Relaxed structures: Fm-3m Ar(111) on R-3m KLaS2(0001)

8 cells of Ar(111) on 6 of KLaS2(0001), with [10-1] along [1-100]; the film is strained by +1.1% and +1.1% in the plane and −0.7% along its normal. The learned potential PET-MAD placed the film on the substrate, for up to three pairs of terminations. DFT then relaxed up to 6 Å on each side of the interface, with the rest of the substrate held and the rest of the film rigid, and the same atoms of each slab alone.

The interface (Ar56K18La18S36), relaxed in r2SCAN+rVV10:
128
Lattice="-6.4079 -3.6996 0 6.4079 -11.0988 0 0 0 56" pbc="T T F"
K 2.102 -11.118 6.92
K -0.034 -7.419 6.92
K -2.17 -3.719 6.92
S 0.023 -12.318 8.731
S 2.099 -8.652 8.656
S -2.113 -8.618 8.731
S -0.037 -4.953 8.656
S -4.249 -4.918 8.731
S -2.173 -1.253 8.656
La 4.289 -9.857 10.182
La 2.153 -6.157 10.182
La 0.017 -2.457 10.182
La 2.115 -13.576 10.279
La -0.021 -9.876 10.279
La -2.157 -6.176 10.279
S 2.162 -11.082 11.775
S 0.026 -7.382 11.775
S 4.244 -7.415 11.77
S -2.11 -3.683 11.775
S 2.108 -3.716 11.77
S -0.028 -0.016 11.77
K 0 -12.332 13.825
K -2.136 -8.632 13.825
K 2.136 -8.632 13.825
K -4.272 -4.933 13.825
K 0 -4.933 13.825
K -2.136 -1.233 13.825
S 0 -9.866 15.919
S 4.272 -9.866 15.919
S -2.136 -6.166 15.919
S 2.136 -6.166 15.919
S -4.272 -2.466 15.919
S 0 -2.466 15.919
La 2.136 -11.099 17.456
La 0 -7.399 17.456
La 4.272 -7.399 17.456
La -2.136 -3.7 17.456
La 2.136 -3.7 17.456
La 0 0 17.456
S 0 -12.332 18.994
S -2.136 -8.632 18.994
S 2.136 -8.632 18.994
S -4.272 -4.933 18.994
S 0 -4.933 18.994
S -2.136 -1.233 18.994
K 0 -9.866 21.087
K 4.272 -9.866 21.087
K -2.136 -6.166 21.087
K 2.136 -6.166 21.087
K -4.272 -2.466 21.087
K 0 -2.466 21.087
S -2.108 -11.083 23.188
S 2.104 -11.121 23.171
S -4.245 -7.381 23.195
S -0.035 -7.416 23.172
S -6.377 -3.687 23.194
S -2.168 -3.719 23.177
La 2.149 -8.626 24.664
La 0.015 -4.923 24.678
La -2.12 -1.226 24.676
La -0.023 -12.348 24.77
La -2.16 -8.646 24.772
La -4.292 -4.945 24.783
S 4.237 -9.882 26.212
S 2.106 -6.189 26.214
S -0.029 -2.482 26.227
S 0.029 -9.851 26.3
S -2.099 -6.147 26.314
S -4.236 -2.445 26.312
K 2.167 -11.063 28.03
K 0.048 -7.395 28.026
K -2.086 -3.671 28.045
Ar -0.164 -13.952 29.58
Ar 3.162 -8.071 29.638
Ar -3.45 -8.076 29.673
Ar -0.107 -9.902 30.618
Ar -0.252 -2.673 30.84
Ar -0.305 -6.23 31.036
Ar -3.564 -4.599 30.95
Ar 2.997 -12.022 31.06
Ar -1.346 -12.422 32.885
Ar 2.133 -6.634 33.586
Ar -1.252 -8.344 33.842
Ar -4.504 -6.652 33.83
Ar 1.803 -10.263 33.899
Ar -4.602 -2.855 33.911
Ar -1.315 -1.053 33.94
Ar -1.376 -4.65 33.958
Ar 0.804 -12.093 36.856
Ar -2.4 -10.243 36.856
Ar 4.008 -10.243 36.856
Ar 0.804 -8.393 36.856
Ar -2.4 -6.544 36.856
Ar -5.604 -4.694 36.856
Ar 0.804 -4.694 36.856
Ar -2.4 -2.844 36.856
Ar -0.264 -13.943 39.823
Ar 2.94 -12.093 39.823
Ar -0.264 -10.243 39.823
Ar -3.468 -8.393 39.823
Ar 2.94 -8.393 39.823
Ar -0.264 -6.544 39.823
Ar -3.468 -4.694 39.823
Ar -0.264 -2.844 39.823
Ar -1.332 -12.093 42.791
Ar 1.872 -10.243 42.791
Ar -1.332 -8.393 42.791
Ar -4.536 -6.544 42.791
Ar 1.872 -6.544 42.791
Ar -1.332 -4.694 42.791
Ar -4.536 -2.844 42.791
Ar -1.332 -0.994 42.791
Ar 0.786 -12.13 45.906
Ar -2.418 -10.28 45.906
Ar 3.99 -10.28 45.906
Ar 0.786 -8.43 45.906
Ar -2.418 -6.58 45.906
Ar -5.622 -4.731 45.906
Ar 0.786 -4.731 45.906
Ar -2.418 -2.881 45.906
Ar -0.279 -13.971 48.971
Ar 2.925 -12.121 48.971
Ar -0.279 -10.271 48.971
Ar -3.483 -8.421 48.971
Ar 2.925 -8.421 48.971
Ar -0.279 -6.572 48.971
Ar -3.483 -4.722 48.971
Ar -0.279 -2.872 48.971

The strained slab of Fm-3m Ar(111) alone (Ar56), relaxed in r2SCAN+rVV10:
56
Lattice="-6.4079 -3.6996 0 6.4079 -11.0988 0 0 0 32" pbc="T T F"
Ar -0.39 -13.879 6.873
Ar 2.816 -12.029 6.87
Ar -0.384 -10.181 6.869
Ar -3.585 -8.329 6.871
Ar 2.801 -8.345 6.865
Ar -0.386 -6.475 6.868
Ar -3.595 -4.623 6.869
Ar -0.39 -2.782 6.868
Ar -1.454 -12.027 9.928
Ar 1.756 -10.185 9.921
Ar -1.446 -8.335 9.925
Ar -4.667 -6.476 9.924
Ar 1.752 -6.483 9.927
Ar -1.463 -4.634 9.927
Ar -4.656 -2.787 9.924
Ar -1.461 -0.935 9.928
Ar 0.76 -12.027 13.021
Ar -2.445 -10.177 13.021
Ar 3.963 -10.177 13.021
Ar 0.76 -8.327 13.021
Ar -2.445 -6.477 13.021
Ar -5.648 -4.628 13.021
Ar 0.76 -4.627 13.021
Ar -2.445 -2.778 13.021
Ar -0.309 -13.876 15.988
Ar 2.895 -12.027 15.988
Ar -0.308 -10.177 15.988
Ar -3.512 -8.327 15.988
Ar 2.895 -8.327 15.988
Ar -0.309 -6.477 15.988
Ar -3.512 -4.628 15.988
Ar -0.309 -2.778 15.988
Ar -1.376 -12.027 18.956
Ar 1.828 -10.177 18.956
Ar -1.377 -8.327 18.956
Ar -4.58 -6.477 18.956
Ar 1.827 -6.477 18.956
Ar -1.376 -4.628 18.956
Ar -4.58 -2.778 18.956
Ar -1.377 -0.928 18.956
Ar 0.741 -12.063 22.071
Ar -2.462 -10.214 22.071
Ar 3.945 -10.214 22.071
Ar 0.742 -8.364 22.071
Ar -2.462 -6.514 22.071
Ar -5.666 -4.664 22.071
Ar 0.742 -4.664 22.071
Ar -2.463 -2.814 22.071
Ar -0.323 -13.904 25.135
Ar 2.881 -12.055 25.135
Ar -0.324 -10.205 25.135
Ar -3.527 -8.355 25.135
Ar 2.881 -8.355 25.135
Ar -0.324 -6.505 25.135
Ar -3.527 -4.656 25.135
Ar -0.324 -2.806 25.135
